Relaxed point defects in SrCaMg4N4 (P-3m1)

Each is one defect in a periodic cell, named by the atoms that it adds and removes. Nearby atoms may have rearranged, and its site needn't be the most stable one. Unless it was free, the lattice is the bulk crystal's, which may come from another functional.

Te in place of one N atom (Ca14Mg56N55Sr14Te, charge +1), loosely relaxed in r2SCAN:
140
Lattice="1.7851 9.2759 0 8.9257 3.092 0 3.5703 0 -24.8013" pbc="T T T"
Mg 7.14 2.062 -23.997
Mg 5.357 5.153 -23.999
Mg 8.927 5.156 -23.997
Mg 12.496 5.155 -24.001
Mg 7.136 8.246 -23.998
Mg 10.709 8.246 -23.991
Mg 12.496 11.337 -23.995
N 5.355 1.031 -23.431
N 7.143 4.123 -23.433
N 10.712 4.124 -23.432
N 5.354 7.213 -23.429
N 8.923 7.216 -23.433
N 12.498 7.215 -23.431
N 10.71 10.308 -23.431
Sr 5.355 3.088 -21.665
Sr 8.933 3.099 -21.665
Sr 7.143 6.183 -21.668
Sr 10.713 6.186 -21.664
Sr 5.35 9.279 -21.665
Sr 8.916 9.276 -21.664
Sr 12.495 9.265 -21.665
N 3.569 2.061 -19.864
N 7.14 2.058 -19.871
N 5.356 5.155 -19.876
N 8.923 5.153 -19.873
N 7.14 8.244 -19.875
N 10.712 8.245 -19.871
N 12.493 11.338 -19.871
Mg 10.711 10.304 -19.36
Mg 5.332 1.037 -19.311
Mg 3.577 4.1 -19.313
Mg 7.132 4.118 -19.342
Mg 10.727 4.138 -19.312
Mg 5.355 7.223 -19.342
Mg 8.933 7.209 -19.34
Mg 7.16 2.037 -17.696
Mg 8.901 5.14 -17.689
Mg 5.356 5.182 -17.693
Mg 7.164 8.231 -17.693
Mg 10.721 8.273 -17.696
Mg 12.464 11.332 -17.695
Mg 3.567 2.063 -17.561
N 5.382 1.013 -17.094
N 7.15 4.121 -17.102
N 10.681 4.105 -17.096
N 3.573 4.159 -17.095
N 5.35 7.206 -17.102
N 8.921 7.222 -17.101
N 10.71 10.305 -17.076
Ca 5.56 3.211 -15.595
Ca 10.5 6.301 -15.584
Ca 5.359 9.036 -15.593
Ca 8.946 3.076 -15.493
Ca 3.551 6.175 -15.495
Ca 8.926 9.3 -15.494
Ca 7.137 6.181 -15.385
Te 3.571 2.065 -13.975
N 7.215 2.092 -13.771
N 5.393 5.213 -13.78
N 8.855 5.155 -13.782
N 3.557 8.165 -13.772
N 7.176 8.186 -13.781
N 10.648 8.292 -13.775
Mg 7.122 4.128 -13.212
Mg 5.37 7.228 -13.212
Mg 8.93 7.195 -13.208
Mg 10.711 10.304 -13.224
Mg 10.369 3.916 -13.116
Mg 3.563 4.521 -13.117
Mg 7.491 10.114 -13.118
Mg 7.199 2.119 -11.456
Mg 5.42 5.176 -11.451
Mg 3.592 8.168 -11.454
Mg 10.634 8.265 -11.456
Mg 8.877 5.197 -11.448
Mg 7.127 8.184 -11.449
Mg 3.57 2.063 -11.309
N 7.145 4.135 -10.932
N 10.661 4.086 -10.95
N 3.566 4.184 -10.949
N 5.365 7.207 -10.932
N 8.914 7.211 -10.931
N 7.197 10.282 -10.95
N 10.712 10.305 -10.941
Ca 5.393 3.108 -9.284
Ca 8.95 3.095 -9.315
Ca 3.561 6.161 -9.316
Ca 7.141 6.185 -9.263
Ca 10.681 6.211 -9.281
Ca 5.352 9.237 -9.281
Ca 8.911 9.3 -9.316
N 3.569 2.061 -7.758
N 5.363 5.146 -7.735
N 8.929 5.165 -7.737
N 3.572 8.249 -7.738
N 7.131 8.242 -7.735
N 10.713 8.244 -7.737
N 8.923 11.339 -7.735
Mg 1.785 1.034 -7.159
Mg 3.574 4.119 -7.162
Mg 7.156 4.118 -7.152
Mg 5.344 7.205 -7.154
Mg 8.924 7.231 -7.152
Mg 7.137 10.305 -7.162
Mg 10.711 10.307 -7.17
Mg 3.569 2.062 -5.499
Mg 5.36 5.148 -5.505
Mg 1.791 5.156 -5.506
Mg 8.93 5.163 -5.507
Mg 7.132 8.247 -5.504
Mg 3.564 8.25 -5.507
Mg 8.925 11.335 -5.504
N 1.786 1.035 -4.963
N 3.574 4.12 -4.967
N 7.147 4.124 -4.961
N 5.35 7.213 -4.965
N 8.925 7.221 -4.962
N 7.137 10.308 -4.968
N 10.711 10.306 -4.965
Sr 1.79 3.101 -3.165
Sr 5.357 3.088 -3.166
Sr 8.921 3.087 -3.17
Sr 3.574 6.185 -3.171
Sr 7.133 6.192 -3.167
Sr 5.362 9.272 -3.165
Sr 8.921 9.276 -3.171
N 3.569 2.06 -1.408
N 1.785 5.156 -1.409
N 5.356 5.151 -1.407
N 8.925 5.154 -1.411
N 3.571 8.247 -1.408
N 7.142 8.244 -1.403
N 8.925 11.336 -1.407
Mg 1.784 1.031 -0.842
Mg 3.57 4.122 -0.846
Mg 7.142 4.119 -0.843
Mg 1.786 7.216 -0.843
Mg 5.356 7.213 -0.845
Mg 8.927 7.215 -0.843
Mg 7.141 10.305 -0.845
